Relaxed crystal structures

Nb6GaC4 (Cmcm), relaxed in r2SCAN:
{"group": "Cmcm", "cell": {"a": 3.243, "b": 10.608, "c": 16.601}, "sites": [["Nb", "4a", 0, 0, 0], ["Nb", "4c", 0, 0.1412, 0.25], ["Nb", "8f", 0, 0.2786, 0.58], ["Nb", "8f", 0, 0.4612, 0.1507], ["Ga", "4c", 0, 0.8336, 0.25], ["C", "8f", 0, 0.0889, 0.1229], ["C", "8f", 0, 0.3614, 0.0392]]}

Nb4GaC3 (P63/mmc), no spin, relaxed in r2SCAN:
{"group": "P6_3/mmc", "cell": {"a": 3.153, "c": 23.934}, "sites": [["Nb", "4e", 0, 0, 0.1586], ["Nb", "4f", "1/3", "2/3", 0.0559], ["Ga", "2c", "1/3", "2/3", 0.25], ["C", "2a", 0, 0, 0], ["C", "4f", "1/3", "2/3", 0.6096]]}

Sm3GaC (Pnma), relaxed in r2SCAN:
{"group": "Pnma", "cell": {"a": 7.125, "b": 9.967, "c": 6.879}, "sites": [["Sm", "4c", 0.4759, 0.25, 0.0773], ["Sm", "8d", 0.2883, 0.0395, 0.7084], ["Ga", "4c", 0.04, 0.25, 0.9818], ["C", "4b", 0, 0, 0.5]]}
